Relaxed point defects in PdMg9Si10P20 (P1)

Each is one defect in a periodic cell, named by the atoms that it adds and removes. Nearby atoms may have rearranged, and its site needn't be the most stable one. Unless it was free, the lattice is the bulk crystal's, which may come from another functional.

One Mg vacancy (Mg17P40Pd2Si20), relaxed in r2SCAN:
79
Lattice="-5.121 2.5689 9.9952 12.8109 -0.0027 0.0049 25.619 12.8347 0.009" pbc="T T T"
Mg 7.678 2.543 0.012
Si 19.206 6.415 0.023
Si 26.869 9.015 0.035
Si 11.614 3.824 0.125
Mg 15.288 5.107 0.07
Pd 25.641 12.816 0.118
P 2.085 0.416 1.02
P 23.503 12.325 1.085
P 5.532 2.006 1.277
P 9.82 3.092 1.251
P 17.477 5.651 1.272
P 20.906 7.181 1.275
P 25.185 8.22 1.266
P 28.605 9.773 1.265
P 32.859 10.84 1.307
P 13.29 4.473 1.464
Mg 24.326 10.298 2.422
Si 10.307 1.273 2.46
Si 5.123 3.828 2.52
Mg 8.992 5.143 2.49
Si 12.814 6.382 2.49
Mg 16.651 7.713 2.504
Si 20.496 9.011 2.519
Si 28.123 11.562 2.545
Mg 31.971 12.852 2.624
P 12.216 1.695 3.508
P 6.945 4.268 3.741
P 14.631 6.85 3.749
P 34.092 13.663 3.727
P 11 6.006 3.767
P 18.675 8.595 3.767
P 22.313 9.424 3.773
P 26.32 11.098 3.77
P 3.382 3.362 3.941
P 29.911 12.038 3.914
Mg 11.583 3.757 4.826
Pd 3.84 1.328 4.892
Si 25.581 12.897 4.898
Si 7.71 2.542 4.957
Si 15.365 5.161 5.027
Mg 19.212 6.424 5.002
Si 10.233 7.695 5.022
Mg 14.091 8.973 5.026
Mg 21.8 11.568 5.043
Si 17.922 10.272 5.057
P 5.891 1.798 6.101
P 27.393 13.628 6.056
P 9.414 3.31 6.208
P 13.629 4.41 6.214
P 17.099 5.86 6.296
P 8.522 6.929 6.3
P 11.932 8.476 6.269
P 16.242 9.478 6.301
P 19.643 11.044 6.3
P 23.942 12.151 6.29
Si 1.316 2.585 7.383
Mg 28.171 11.588 7.397
Mg 5.174 3.798 7.528
Si 8.978 5.078 7.541
Mg 12.805 6.436 7.492
Mg 20.5 8.986 7.542
Si 24.339 10.303 7.514
Si 19.143 12.879 7.511
Si 16.683 7.67 7.567
Mg 23.005 14.163 7.567
P 3.079 3 8.702
P 13.359 10.704 8.748
P 17.337 12.399 8.744
P 25.13 14.965 8.691
P 10.795 5.569 8.751
P 14.836 7.268 8.78
P 18.515 8.064 8.811
P 22.529 9.883 8.783
P 7.201 4.602 8.908
P 20.947 13.375 8.87
Si -1.241 3.85 9.944
Mg 17.931 10.252 9.985
Mg 25.634 12.85 9.994
Si 29.407 14.128 9.967
